Relaxed structures from a DFT study of interstitial H in amorphous In-Zn oxide (In:Zn = 1:1)

They can include metastable forms and reference structures, such as a clean host or a free molecule. Learned potentials proposed many of the starting structures, and made any amorphous part.

A periodic cell (HIn36O90Zn36, charge +1), relaxed in r2SCAN:
163
Lattice="12.8171 0 0 0 12.8171 0 0 0 12.8171" pbc="T T T"
O 12.729 1.153 0.067
Zn 6.862 7.334 0.119
O 6.711 0.488 0.159
In 1.899 2.146 0.201
O 1.244 6.014 0.185
O 11.209 6.165 0.251
O 12.689 8.941 0.309
O 4.041 2.48 0.53
O 4.385 10.341 0.555
O 9.83 3.352 0.72
In 8.044 2.232 0.81
O 7.299 9.165 0.783
Zn 11.339 10.18 0.813
In 5.43 4.362 1.003
In 6.29 11.233 1.024
O 0.969 11.355 0.953
Zn 12.773 7.134 1.083
In 3.037 11.879 1.238
Zn 9.496 12.283 1.233
O 6.838 5.857 1.265
Zn 2.472 4.954 1.388
O 2.662 7.904 1.38
Zn 1.255 9.447 1.634
O 1.158 3.575 1.675
In 9.957 5.141 1.672
O 11.246 11.912 1.905
In 0.218 0.219 2.126
O 2.279 0.877 2.1
O 6.341 2.732 2.164
O 8.083 11.353 2.192
In 4.107 8.928 2.3
O 4.936 12.459 2.273
In 4.386 1.73 2.443
O 9.209 7.002 2.532
In 8.409 9.157 2.525
O 10.511 9.399 2.514
O 4.015 4.727 2.577
O 8.723 1.408 2.842
O 2.634 10.333 2.816
O 0.195 7.876 2.894
Zn 7.478 6.044 3.068
O 5.79 9.685 3.151
O 8.535 4.402 3.321
O 11.406 5.079 3.274
O 12.23 1.649 3.507
In 0.207 3.696 3.483
In 11.068 7.617 3.591
Zn 7.49 2.768 3.744
Zn 8.134 12.595 3.727
In 11.261 10.935 3.796
Zn 10.335 1.549 3.945
Zn 5.163 11.43 3.953
Zn 1.635 7.507 4.098
O 0.344 11.794 4.096
O 4.111 2.072 4.392
In 4.079 5.607 4.395
O 3.675 7.735 4.418
O 6.209 6.468 4.469
O 1.857 5.578 4.569
Zn 6.041 8.389 4.618
O 8.151 8.919 4.589
Zn 1.987 10.785 4.597
O 9.97 12.393 4.615
In 9.871 4.868 4.881
O 6.758 12.091 4.953
Zn 0.129 0.674 5.16
Zn 3.458 0.568 5.281
O 11.238 9.452 5.269
O 3.765 11.493 5.302
O 10.16 2.857 5.449
O 10.436 6.776 5.352
O 6.957 2.13 5.539
O 0.266 3.398 5.544
O 1.472 9.057 5.53
Zn 7.441 10.435 5.649
Zn 5.127 2.764 5.856
O 1.762 0.719 6.043
O 4.847 4.644 6.191
O 5.796 9.489 6.204
O 8.285 4.831 6.34
In 9.491 8.413 6.295
In 1.184 5.003 6.498
In 6.666 6.022 6.531
In 3.24 8.209 6.519
Zn 6.877 0.328 6.63
In 10.225 12.11 6.696
O 11.816 0.622 6.81
In 8.447 2.841 6.864
In 12.646 9.368 6.861
O 8.9 10.474 6.929
Zn 4.711 11.049 7.003
In 11.716 2.766 7.053
O 4.341 1.506 7.221
O 8.733 0.644 7.311
O 2.279 6.55 7.434
O 4.991 6.993 7.409
O 7.848 7.621 7.421
In 2.256 1.663 7.76
O 12.335 4.859 7.849
O 11.06 8.208 7.753
Zn 5.939 8.684 7.935
O 3.598 9.72 7.855
O 2.308 3.819 7.983
O 11.621 11.011 8.047
O 6.236 11.818 8.008
In 3.958 5.198 8.144
O 10.056 2.997 8.299
O 0.295 2.053 8.611
O 0.947 8.876 8.556
Zn 8.027 10.957 8.619
O 7.202 2.516 8.65
Zn 5.286 2.042 8.793
In 11.802 6.68 8.941
O 1.988 12.675 8.952
In 12.592 12.752 8.978
Zn 10.849 9.611 9.257
In 2.228 10.398 9.334
In 9.014 1.379 9.362
Zn 1.921 7.282 9.382
In 8.245 7.374 9.498
O 4.878 3.816 9.59
In 0.719 3.863 9.606
O 6.869 5.8 9.684
O 8.92 9.513 9.652
O 9.984 6.085 9.831
O 6.179 8.623 9.796
Zn 10.175 4.177 9.879
O 3.518 6.2 10.044
Zn 6.066 12.084 10.026
O 8.235 12.357 10.03
O 0.567 5.971 10.141
O 10.964 0.614 10.227
O 4.024 11.103 10.223
In 7.049 3.862 10.323
Zn 5.352 6.859 10.272
O 5.067 0.922 10.387
Zn 3.271 0.1 10.468
O 11.54 8.293 10.536
O 0.425 11.106 10.531
O 8.973 2.943 10.814
O 11.821 3.763 11.004
Zn 3.586 4.264 10.998
O 2.287 8.661 10.953
O 1.993 3.204 11.156
Zn 0.326 9.165 11.239
Zn 9.841 12.218 11.239
In 4.837 9.624 11.359
Zn 10.362 7.146 11.64
O 6.542 10.913 11.634
O 8.442 7.575 11.667
In 8.25 9.683 11.677
Zn 12.671 5.222 11.968
Zn 0.694 12.251 12.04
Zn 5.295 1.711 12.113
In 10.964 2.165 12.116
O 5.064 7.69 12.104
O 2.553 0.213 12.214
H 7.229 0.193 12.208
O 6.562 3.274 12.271
In 2.971 7.085 12.261
O 9.872 10.75 12.453
O 9.432 0.794 12.684
O 3.849 5.176 12.677

A periodic cell (HIn36O90Zn36, charge +1), relaxed in HSE06:
163
Lattice="12.8171 0 0 0 12.8171 0 0 0 12.8171" pbc="T T T"
O 12.724 1.162 0.077
Zn 6.866 7.346 0.113
O 6.724 0.497 0.152
In 1.895 2.146 0.204
O 1.256 6.018 0.198
O 11.214 6.153 0.247
O 12.671 8.946 0.321
O 4.035 2.48 0.54
O 4.404 10.377 0.533
O 9.812 3.369 0.711
In 8.042 2.247 0.814
O 7.307 9.181 0.784
Zn 11.31 10.17 0.824
O 0.985 11.361 0.943
In 5.427 4.374 1.014
In 6.302 11.258 1.003
Zn 12.773 7.132 1.085
In 3.041 11.896 1.222
Zn 9.51 12.292 1.236
O 6.805 5.882 1.272
Zn 2.479 4.948 1.401
O 2.675 7.932 1.371
Zn 1.263 9.455 1.61
O 1.171 3.562 1.698
In 9.974 5.14 1.681
O 11.256 11.905 1.914
In 0.226 0.203 2.12
O 2.275 0.87 2.088
O 6.345 2.74 2.151
In 4.12 8.975 2.237
O 8.077 11.362 2.178
O 4.941 12.46 2.254
In 4.398 1.722 2.43
O 9.229 7.001 2.513
In 8.386 9.169 2.536
O 10.481 9.418 2.53
O 4.027 4.756 2.591
O 8.723 1.409 2.843
O 2.647 10.346 2.794
O 0.171 7.848 2.908
Zn 7.484 6.054 3.06
O 5.777 9.676 3.148
O 8.533 4.412 3.322
O 11.391 5.014 3.273
O 12.225 1.614 3.504
In 0.167 3.639 3.469
In 11.045 7.649 3.593
Zn 7.491 2.773 3.74
Zn 8.141 12.59 3.722
In 11.261 10.935 3.803
Zn 5.173 11.438 3.946
Zn 10.329 1.541 3.962
Zn 1.626 7.515 4.121
O 0.347 11.77 4.095
O 4.17 2.032 4.373
In 4.082 5.625 4.41
O 6.213 6.47 4.473
O 3.709 7.753 4.475
O 1.9 5.621 4.629
Zn 5.924 8.383 4.628
O 8.157 8.905 4.582
Zn 2.008 10.763 4.585
O 9.978 12.382 4.623
In 9.866 4.863 4.874
O 6.775 12.076 4.953
Zn 0.127 0.631 5.165
Zn 3.457 0.576 5.298
O 10.413 6.774 5.323
O 11.241 9.445 5.262
O 3.772 11.503 5.297
O 6.971 2.134 5.549
O 10.156 2.862 5.454
O 0.237 3.436 5.529
O 1.464 9.054 5.536
Zn 7.446 10.406 5.639
Zn 5.13 2.762 5.855
O 1.761 0.804 6.019
O 4.843 4.643 6.188
O 5.813 9.485 6.221
O 8.278 4.827 6.333
In 9.483 8.399 6.291
In 1.188 4.996 6.507
In 6.668 6.021 6.51
In 3.204 8.189 6.549
Zn 6.906 0.317 6.623
In 10.226 12.109 6.699
O 11.812 0.62 6.808
In 8.449 2.849 6.868
In 12.635 9.362 6.853
O 8.915 10.469 6.921
In 11.72 2.764 7.042
Zn 4.716 11.026 7
O 4.322 1.529 7.235
O 8.751 0.645 7.316
O 5.002 6.96 7.42
O 7.861 7.596 7.434
O 2.279 6.536 7.461
O 11.065 8.187 7.733
In 2.247 1.667 7.764
O 12.338 4.859 7.845
Zn 5.933 8.647 7.936
O 3.59 9.706 7.852
O 2.299 3.817 7.992
O 11.624 11.01 8.031
O 6.244 11.816 8.011
In 3.955 5.187 8.145
O 10.063 2.999 8.285
O 0.95 8.879 8.526
O 0.289 2.054 8.603
Zn 8.04 10.96 8.609
O 7.208 2.52 8.653
Zn 5.284 2.051 8.801
In 11.787 6.665 8.934
O 1.972 12.677 8.939
In 12.59 12.746 8.972
Zn 10.843 9.59 9.235
In 2.215 10.369 9.336
In 9.031 1.391 9.352
Zn 1.904 7.259 9.397
In 8.238 7.372 9.511
O 4.881 3.824 9.594
In 0.706 3.85 9.607
O 8.917 9.515 9.655
O 6.889 5.802 9.771
O 9.979 6.083 9.824
O 6.181 8.614 9.8
Zn 10.183 4.17 9.879
O 3.522 6.186 10.046
Zn 6.114 12.127 10.024
O 8.242 12.38 10.018
O 0.539 5.949 10.133
O 10.969 0.61 10.211
O 3.981 11.067 10.236
In 7.051 3.854 10.33
Zn 5.347 6.852 10.287
O 5.059 0.917 10.391
Zn 3.271 0.071 10.46
O 11.538 8.28 10.518
O 0.431 11.106 10.526
O 8.968 2.943 10.798
O 2.241 8.616 10.948
O 11.819 3.748 11.014
Zn 3.571 4.279 11
O 1.969 3.23 11.176
Zn 0.307 9.161 11.245
Zn 9.83 12.245 11.24
In 4.877 9.636 11.345
Zn 10.366 7.132 11.632
O 6.564 10.921 11.623
O 8.453 7.598 11.67
In 8.265 9.689 11.679
Zn 12.686 5.222 11.968
Zn 0.704 12.258 12.035
Zn 5.298 1.722 12.116
In 10.964 2.176 12.133
O 5.051 7.719 12.109
O 2.554 0.23 12.208
H 7.25 0.216 12.208
O 6.563 3.279 12.275
In 2.973 7.088 12.269
O 9.867 10.766 12.446
O 9.439 0.814 12.693
O 3.858 5.185 12.685

A periodic cell (In36O90Zn36), relaxed in r2SCAN:
162
Lattice="12.8171 0 0 0 12.8171 0 0 0 12.8171" pbc="T T T"
O 12.763 1.154 0.087
Zn 6.878 7.363 0.137
O 6.68 0.61 0.211
In 1.926 2.154 0.22
O 1.258 6.036 0.217
O 11.225 6.142 0.27
O 12.696 8.938 0.358
O 4.046 2.515 0.548
O 4.495 10.458 0.508
O 9.786 3.344 0.725
In 8.01 2.158 0.756
O 7.306 9.2 0.768
Zn 11.34 10.17 0.847
In 6.372 11.498 0.902
In 5.441 4.396 1.029
O 1.019 11.349 0.958
Zn 12.768 7.128 1.117
In 3.074 11.914 1.242
O 6.786 5.938 1.333
Zn 9.525 12.294 1.262
Zn 2.481 4.962 1.401
O 2.725 7.948 1.369
Zn 1.303 9.449 1.648
O 1.15 3.59 1.673
In 9.954 5.119 1.695
O 11.281 11.91 1.918
In 0.251 0.212 2.133
O 2.295 0.893 2.112
In 4.241 9.017 2.105
O 6.344 2.804 2.207
O 8.091 11.381 2.197
O 4.938 12.463 2.334
In 4.455 1.738 2.445
O 9.23 6.999 2.525
O 10.472 9.42 2.529
O 4.006 4.76 2.593
In 8.338 9.192 2.553
O 2.724 10.329 2.801
O 8.74 1.413 2.861
O 0.211 7.876 2.921
Zn 7.499 6.084 3.11
O 5.832 9.617 3.203
O 11.418 5.046 3.281
O 8.549 4.432 3.358
O 12.252 1.635 3.52
In 0.226 3.686 3.494
In 11.054 7.646 3.587
Zn 7.523 2.788 3.742
Zn 8.143 12.612 3.747
In 11.278 10.937 3.804
Zn 10.354 1.547 3.952
Zn 5.196 11.39 3.96
Zn 1.673 7.518 4.115
O 0.382 11.771 4.094
O 4.104 2.081 4.393
In 4.084 5.579 4.435
O 6.213 6.447 4.51
O 1.855 5.575 4.583
O 3.704 7.699 4.553
O 8.198 8.883 4.603
Zn 2.046 10.768 4.582
O 9.993 12.392 4.625
Zn 5.804 8.336 4.677
In 9.902 4.872 4.901
O 6.787 12.064 4.971
Zn 0.15 0.648 5.167
Zn 3.48 0.554 5.267
O 11.25 9.453 5.27
O 3.804 11.484 5.327
O 10.483 6.775 5.36
O 6.974 2.117 5.538
O 10.18 2.857 5.459
O 1.482 9.065 5.531
O 0.288 3.378 5.554
Zn 7.451 10.375 5.614
Zn 5.144 2.74 5.855
O 1.785 0.703 6.043
O 4.861 4.617 6.224
O 5.808 9.494 6.237
In 9.499 8.398 6.298
O 8.313 4.834 6.368
In 1.194 4.988 6.508
Zn 6.912 0.295 6.648
In 6.678 6.01 6.557
In 3.195 8.205 6.599
In 10.231 12.097 6.706
O 11.833 0.606 6.815
In 8.455 2.838 6.865
In 12.645 9.371 6.851
O 8.907 10.462 6.923
In 11.731 2.752 7.055
Zn 4.738 11.059 7.062
O 4.349 1.492 7.226
O 8.767 0.665 7.297
O 5.001 6.973 7.449
O 7.863 7.608 7.439
O 2.277 6.52 7.477
In 2.269 1.642 7.766
O 12.342 4.859 7.848
O 11.064 8.205 7.76
Zn 5.951 8.665 7.943
O 3.609 9.725 7.894
O 2.316 3.801 7.994
O 11.632 11.003 8.055
O 6.265 11.839 8.064
In 3.968 5.18 8.168
O 10.077 3.017 8.302
O 0.961 8.846 8.515
O 0.304 2.052 8.611
Zn 8.004 10.898 8.607
O 7.219 2.503 8.658
Zn 5.297 2.033 8.789
In 11.807 6.674 8.942
O 1.988 12.672 8.974
In 12.607 12.745 8.992
Zn 10.853 9.607 9.263
In 9.081 1.393 9.354
Zn 1.907 7.248 9.41
In 2.194 10.357 9.37
In 8.255 7.364 9.515
O 4.883 3.802 9.598
In 0.728 3.851 9.615
O 6.877 5.793 9.697
O 8.929 9.493 9.66
O 9.995 6.074 9.842
O 6.21 8.601 9.799
Zn 10.189 4.171 9.907
O 8.358 12.342 9.96
O 3.533 6.192 10.066
O 11.006 0.63 10.234
O 0.554 5.948 10.156
Zn 6.353 12.302 10.168
In 7.056 3.85 10.331
Zn 5.361 6.853 10.293
O 3.912 11.047 10.3
O 5.091 0.931 10.394
Zn 3.327 0.067 10.474
O 11.532 8.281 10.546
O 0.402 11.091 10.553
O 8.98 2.934 10.82
O 11.834 3.758 11.03
Zn 3.616 4.251 11.03
O 2.193 8.597 10.95
O 1.991 3.24 11.186
Zn 0.293 9.153 11.286
In 4.952 9.669 11.324
Zn 9.865 12.245 11.265
O 6.636 10.933 11.575
Zn 10.376 7.112 11.656
O 8.461 7.559 11.685
In 8.316 9.673 11.707
Zn 12.706 5.208 11.996
Zn 0.73 12.249 12.045
O 5.069 7.74 12.115
O 2.574 0.235 12.213
Zn 5.343 1.698 12.161
In 10.996 2.176 12.163
O 6.552 3.35 12.279
In 2.979 7.096 12.255
O 9.924 10.751 12.452
O 9.526 0.782 12.706
O 3.862 5.202 12.69

A periodic cell (HIn36O90Zn36, net moment 1 μB), relaxed in r2SCAN:
163
Lattice="12.8171 0 0 0 12.8171 0 0 0 12.8171" pbc="T T T"
O 6.669 0.51 0.055
O 12.739 1.205 0.115
Zn 6.857 7.32 0.132
In 1.893 2.146 0.191
O 1.261 6.008 0.205
O 11.216 6.122 0.256
O 12.693 8.922 0.33
O 4.463 10.392 0.529
O 3.998 2.516 0.56
In 7.993 2.124 0.707
O 9.753 3.34 0.717
O 7.336 9.111 0.805
Zn 11.372 10.187 0.842
In 5.45 4.368 1.015
O 0.994 11.341 0.95
In 6.343 11.376 0.993
Zn 12.766 7.11 1.089
In 3.058 11.879 1.2
Zn 9.523 12.302 1.237
O 6.846 5.859 1.293
Zn 2.494 4.94 1.382
O 2.705 7.912 1.361
Zn 1.286 9.426 1.628
O 1.167 3.575 1.679
In 9.94 5.114 1.684
O 11.269 11.917 1.93
In 0.246 0.212 2.136
O 2.296 0.863 2.084
O 6.341 2.716 2.149
In 4.177 8.962 2.198
O 8.112 11.351 2.174
O 4.928 12.463 2.294
In 4.395 1.726 2.453
O 9.228 6.988 2.545
O 10.513 9.398 2.528
O 4.028 4.717 2.579
In 8.399 9.167 2.555
O 8.754 1.372 2.81
O 2.674 10.319 2.789
O 0.211 7.852 2.896
Zn 7.5 6.044 3.088
O 5.814 9.658 3.155
O 8.545 4.395 3.344
O 11.411 5.058 3.272
O 12.255 1.641 3.517
In 0.232 3.701 3.49
In 11.076 7.611 3.59
Zn 7.527 2.739 3.694
Zn 8.17 12.573 3.724
In 11.281 10.929 3.807
Zn 10.354 1.533 3.935
Zn 5.173 11.4 3.948
Zn 1.668 7.488 4.082
O 0.375 11.774 4.098
O 4.101 2.069 4.401
In 4.09 5.579 4.403
O 3.684 7.691 4.431
O 1.855 5.541 4.546
O 6.223 6.439 4.481
Zn 6.035 8.358 4.603
O 8.137 8.932 4.616
Zn 2.02 10.751 4.577
O 9.994 12.382 4.629
In 9.891 4.86 4.892
O 6.781 12.056 4.897
Zn 0.148 0.653 5.165
Zn 3.469 0.547 5.286
O 11.244 9.433 5.258
O 3.771 11.477 5.297
O 10.177 2.842 5.44
O 10.439 6.774 5.354
O 6.986 2.108 5.506
O 0.276 3.393 5.544
O 1.483 9.034 5.513
Zn 7.386 10.433 5.746
Zn 5.157 2.73 5.852
O 1.776 0.74 6.047
O 4.871 4.61 6.186
O 5.735 9.427 6.187
In 9.477 8.42 6.285
O 8.307 4.814 6.358
In 1.201 4.994 6.494
In 6.679 5.994 6.538
In 3.271 8.192 6.507
Zn 6.916 0.316 6.571
In 10.224 12.073 6.714
O 11.827 0.595 6.809
In 12.646 9.334 6.838
In 8.461 2.819 6.852
In 11.735 2.751 7.038
O 8.895 10.454 6.977
Zn 4.704 11.045 7.033
O 4.366 1.492 7.222
O 8.777 0.654 7.301
O 2.317 6.52 7.419
O 5.007 6.953 7.423
O 7.846 7.606 7.415
O 11.03 8.204 7.745
In 2.295 1.658 7.775
O 12.347 4.875 7.831
O 3.553 9.719 7.835
O 6.301 11.782 7.825
Zn 5.965 8.65 7.909
O 2.32 3.81 7.981
O 11.649 10.982 8.028
In 3.992 5.146 8.141
O 10.083 3.021 8.282
O 0.903 8.765 8.522
O 0.311 2.064 8.584
O 7.233 2.467 8.649
Zn 7.877 10.964 8.681
Zn 5.34 1.907 8.81
In 11.813 6.694 8.927
In 12.651 12.74 8.916
O 2.019 12.686 8.954
Zn 10.801 9.607 9.226
In 9.113 1.382 9.338
In 2.18 10.282 9.339
Zn 1.927 7.199 9.364
In 8.247 7.362 9.49
O 4.884 3.733 9.578
In 0.718 3.854 9.595
O 6.869 5.773 9.644
O 8.885 9.518 9.665
O 9.992 6.073 9.81
O 6.195 8.593 9.767
Zn 10.18 4.174 9.881
O 3.546 6.147 10.031
O 11.036 0.633 10.143
O 0.548 5.942 10.144
O 8.43 12.344 10.06
In 7.041 3.833 10.295
Zn 5.361 6.842 10.261
O 3.828 10.965 10.339
O 5.147 0.87 10.451
O 11.486 8.289 10.535
O 0.458 11.036 10.481
Zn 3.374 12.814 10.462
O 8.977 2.93 10.803
O 2.17 8.523 10.924
Zn 6.732 12.633 10.941
O 11.821 3.758 11.012
Zn 3.615 4.245 10.997
O 1.979 3.252 11.175
Zn 0.284 9.104 11.247
In 4.968 9.656 11.313
Zn 10.077 12.196 11.265
Zn 10.366 7.073 11.63
O 8.443 7.503 11.659
In 8.339 9.606 11.734
O 6.664 10.843 11.689
H 11.794 11.879 11.925
Zn 12.712 5.197 11.976
Zn 0.661 12.227 12.029
O 5.078 7.709 12.082
O 2.494 0.205 12.164
Zn 5.252 1.749 12.173
In 10.974 2.21 12.171
In 2.985 7.08 12.247
O 6.54 3.311 12.252
O 9.877 10.734 12.508
O 9.519 0.773 12.655
O 3.875 5.184 12.672

A periodic cell (HIn36O90Zn36, net moment 1 μB), relaxed in HSE06:
163
Lattice="12.8171 0 0 0 12.8171 0 0 0 12.8171" pbc="T T T"
Zn 6.918 7.365 0.129
O 12.769 1.188 0.174
O 1.267 6.053 0.21
In 1.905 2.183 0.267
In 7.977 2.324 0.322
O 11.235 6.115 0.255
O 12.687 8.956 0.39
O 4.585 10.545 0.476
O 3.995 2.556 0.589
O 9.778 3.377 0.632
O 7.458 9.161 0.764
Zn 11.317 10.237 0.861
In 6.448 11.582 0.915
In 5.441 4.433 1.029
O 1.061 11.37 1.004
Zn 12.756 7.128 1.118
In 3.118 11.942 1.236
O 6.779 5.949 1.332
O 2.753 7.991 1.316
Zn 2.488 4.961 1.391
Zn 1.34 9.455 1.618
Zn 9.592 12.744 1.576
O 1.169 3.593 1.722
In 10.022 5.081 1.72
O 11.297 11.954 1.938
O 6.421 2.737 2.03
In 4.293 9.053 1.975
O 2.331 0.887 2.126
O 8.152 11.449 2.136
In 0.309 0.19 2.221
O 5.016 12.534 2.271
In 4.472 1.785 2.455
O 9.3 6.96 2.526
O 10.49 9.451 2.528
O 4.025 4.692 2.6
In 8.365 9.254 2.573
O 2.8 10.341 2.755
O 8.896 1.325 2.914
O 0.193 7.822 2.936
Zn 7.546 6.079 3.09
O 5.853 9.593 3.132
O 8.579 4.406 3.326
O 11.431 4.929 3.313
O 12.313 1.602 3.586
Zn 7.598 2.722 3.578
In 0.274 3.661 3.558
In 11.041 7.679 3.603
In 11.31 10.926 3.816
Zn 8.199 12.557 3.814
Zn 5.219 11.382 3.883
Zn 10.432 1.527 4.098
Zn 1.647 7.444 4.123
O 0.407 11.742 4.112
O 4.107 2.062 4.392
In 4.083 5.515 4.434
O 6.218 6.415 4.477
O 3.676 7.609 4.545
Zn 2.079 10.711 4.547
O 1.836 5.49 4.59
Zn 5.732 8.288 4.583
O 8.262 8.908 4.586
O 10.047 12.346 4.679
In 9.891 4.872 4.89
O 6.8 11.993 4.918
Zn 0.169 0.614 5.243
O 3.816 11.489 5.234
Zn 3.452 0.561 5.3
O 10.472 6.767 5.346
O 11.267 9.437 5.266
O 7.006 2.089 5.443
O 10.202 2.882 5.509
O 1.492 9.031 5.531
O 0.337 3.275 5.611
Zn 7.43 10.319 5.671
Zn 5.183 2.705 5.842
O 5.786 9.397 6.148
O 1.785 0.554 6.155
O 4.856 4.579 6.208
O 8.287 4.82 6.331
In 9.493 8.385 6.295
In 1.195 4.927 6.524
In 6.674 6.022 6.519
Zn 6.951 0.278 6.568
In 3.183 8.126 6.561
In 10.206 12.046 6.749
In 8.433 2.835 6.818
In 12.643 9.36 6.842
O 11.79 0.604 6.867
Zn 4.768 11.023 6.906
O 8.895 10.431 6.972
In 11.709 2.758 7.096
O 4.282 1.486 7.217
O 8.787 0.677 7.276
O 4.969 6.916 7.419
O 7.862 7.584 7.409
O 2.243 6.486 7.475
O 11.082 8.166 7.734
In 2.243 1.598 7.807
O 12.324 4.813 7.828
O 3.714 9.642 7.829
O 6.27 11.794 7.847
Zn 5.816 8.655 7.911
O 2.295 3.772 8.025
In 3.962 5.136 8.147
O 11.614 10.979 8.082
O 10.034 3.037 8.326
O 0.976 8.894 8.493
O 0.322 2.02 8.645
O 7.176 2.492 8.579
Zn 7.853 10.93 8.645
Zn 5.287 1.927 8.771
In 11.719 6.588 8.906
In 12.516 12.768 8.954
O 1.847 12.482 9.077
Zn 10.765 9.538 9.222
In 2.303 10.255 9.249
In 9.063 1.418 9.31
Zn 1.86 7.18 9.383
In 8.193 7.386 9.481
O 4.824 3.745 9.565
In 0.712 3.829 9.628
O 6.81 5.825 9.642
O 8.855 9.499 9.643
O 9.919 6.03 9.815
O 6.164 8.617 9.759
Zn 10.11 4.128 9.985
O 8.351 12.402 9.974
O 0.492 5.915 10.123
O 3.519 6.166 10.05
O 10.978 0.706 10.248
In 6.942 3.881 10.19
Zn 5.319 6.886 10.288
O 5.048 0.895 10.405
O 3.792 10.933 10.419
O 11.497 8.204 10.501
Zn 3.326 12.786 10.487
O 8.785 2.912 10.832
O 12.777 11.14 10.822
Zn 6.631 12.65 10.809
O 2.121 8.523 10.904
O 11.798 3.741 11.028
Zn 3.576 4.284 11.02
O 1.939 3.287 11.243
H 11.871 10.977 11.153
Zn 0.27 8.919 11.315
In 5.096 9.713 11.314
Zn 9.823 12.309 11.303
Zn 10.338 7.018 11.623
O 8.447 7.533 11.633
In 8.476 9.639 11.743
O 6.787 10.896 11.67
Zn 12.716 5.207 11.988
Zn 5.174 1.814 12.118
O 5.079 7.788 12.123
O 10.247 10.64 12.104
Zn 0.734 12.323 12.147
O 2.56 0.268 12.216
In 11.069 2.156 12.188
O 6.409 3.444 12.156
In 2.989 7.109 12.24
O 6.678 0.637 12.708
O 9.525 0.816 12.713
O 3.867 5.231 12.69

A periodic cell (HIn36O90Zn36, charge -1), relaxed in r2SCAN:
163
Lattice="12.8171 0 0 0 12.8171 0 0 0 12.8171" pbc="T T T"
O 6.715 0.51 0.145
O 12.764 1.167 0.085
Zn 6.824 7.366 0.133
In 1.914 2.172 0.222
O 1.289 6.041 0.22
O 11.242 6.126 0.233
O 12.725 8.947 0.318
O 4.45 10.434 0.499
O 4.035 2.557 0.57
In 8.039 2.142 0.742
O 9.803 3.331 0.705
O 7.347 9.142 0.835
Zn 11.403 10.194 0.858
In 5.479 4.41 1.025
In 6.354 11.348 1.034
O 1.006 11.379 0.96
Zn 12.768 7.132 1.063
In 3.071 11.916 1.23
O 6.837 5.926 1.327
Zn 9.548 12.323 1.269
Zn 2.522 4.972 1.368
O 2.712 7.938 1.35
Zn 1.306 9.447 1.621
O 1.185 3.605 1.686
In 9.959 5.123 1.653
O 11.298 11.923 1.951
In 0.256 0.252 2.148
O 2.306 0.899 2.112
In 4.193 8.986 2.145
O 6.389 2.762 2.166
O 8.15 11.342 2.189
O 4.937 12.473 2.313
In 4.456 1.748 2.448
O 9.236 7.013 2.507
O 10.562 9.388 2.541
O 4.041 4.737 2.57
In 8.447 9.157 2.566
O 8.778 1.356 2.805
O 2.693 10.333 2.799
O 0.245 7.858 2.89
Zn 7.553 6.039 3.116
O 11.445 5.155 3.197
O 5.773 9.705 3.16
O 8.632 4.408 3.349
O 12.291 1.672 3.55
In 0.263 3.761 3.493
In 11.105 7.55 3.557
Zn 7.588 2.768 3.71
Zn 8.141 12.577 3.734
In 11.302 10.924 3.826
Zn 10.386 1.494 3.948
Zn 5.101 11.433 3.994
Zn 1.678 7.429 4.076
O 0.398 11.789 4.153
O 4.144 2.101 4.373
In 4.099 5.529 4.423
O 3.656 7.636 4.441
O 6.229 6.423 4.478
O 1.862 5.455 4.558
Zn 6.021 8.342 4.56
O 8.107 8.92 4.611
Zn 2.011 10.692 4.588
O 9.975 12.356 4.614
In 10.039 4.796 4.916
O 6.745 12.057 4.898
Zn 0.199 0.6 5.237
Zn 3.322 0.669 5.288
O 10.435 6.769 5.329
O 11.231 9.457 5.292
O 3.664 11.6 5.33
O 10.1 2.757 5.44
O 6.986 2.107 5.482
O 12.591 3.83 5.5
O 1.469 9.015 5.536
Zn 7.315 10.418 5.755
O 1.72 1.471 5.903
Zn 5.157 2.705 5.869
O 5.645 9.415 6.126
O 4.885 4.587 6.207
O 8.346 4.828 6.329
In 9.464 8.4 6.276
In 1.16 4.974 6.536
In 6.694 5.984 6.536
In 3.266 8.167 6.503
Zn 6.83 0.325 6.582
In 10.139 12.048 6.699
O 11.774 0.564 6.776
In 8.433 2.828 6.841
In 12.618 9.35 6.871
O 8.83 10.416 6.965
Zn 4.62 11.055 7.025
In 11.728 2.699 7.059
O 4.426 1.396 7.189
O 8.716 0.64 7.306
O 2.274 6.529 7.424
O 4.998 6.921 7.416
O 7.821 7.611 7.417
O 11.014 8.163 7.753
O 6.264 11.718 7.787
In 2.302 1.499 7.886
Zn 5.863 8.672 7.887
O 3.613 9.634 7.891
O 2.291 3.799 7.974
O 12.344 4.834 7.968
O 11.495 10.948 8.037
In 3.954 5.142 8.144
O 1.638 12.214 8.205
O 10.068 3.004 8.275
O 0.291 2 8.621
O 7.21 2.518 8.624
O 0.867 8.81 8.561
Zn 7.819 10.929 8.679
Zn 5.311 1.926 8.811
In 12.532 12.666 8.889
In 11.818 6.692 8.98
Zn 10.739 9.571 9.234
In 2.122 10.405 9.239
In 9.084 1.384 9.325
Zn 1.925 7.261 9.375
In 8.219 7.376 9.495
H 2.95 1.44 9.645
O 4.858 3.747 9.601
In 0.719 3.838 9.588
O 6.848 5.798 9.696
O 6.136 8.648 9.742
O 8.834 9.506 9.682
O 9.967 6.08 9.826
Zn 10.182 4.174 9.867
O 3.535 6.183 10.032
O 8.435 12.322 10.016
O 11.019 0.638 10.195
O 0.578 5.981 10.176
In 7.022 3.838 10.302
Zn 5.34 6.89 10.265
O 3.765 11.119 10.28
Zn 3.547 0.164 10.521
O 5.377 0.941 10.5
O 0.381 11.143 10.547
O 11.479 8.31 10.555
O 8.963 2.926 10.789
O 2.205 8.608 10.925
O 11.811 3.765 11.004
Zn 3.589 4.28 11.01
Zn 6.851 12.654 11.044
Zn 0.294 9.174 11.219
In 4.904 9.75 11.241
Zn 10.03 12.191 11.247
O 1.88 3.437 11.314
Zn 10.356 7.069 11.633
O 8.43 7.524 11.677
O 6.665 10.843 11.709
In 8.363 9.625 11.769
Zn 12.795 5.157 11.975
Zn 0.77 12.272 12.025
In 10.998 2.181 12.122
O 5.065 7.804 12.074
O 2.614 0.267 12.212
Zn 5.325 1.781 12.229
In 2.986 7.122 12.225
O 6.593 3.351 12.289
O 9.97 10.738 12.466
O 9.536 0.762 12.662
O 3.919 5.239 12.668
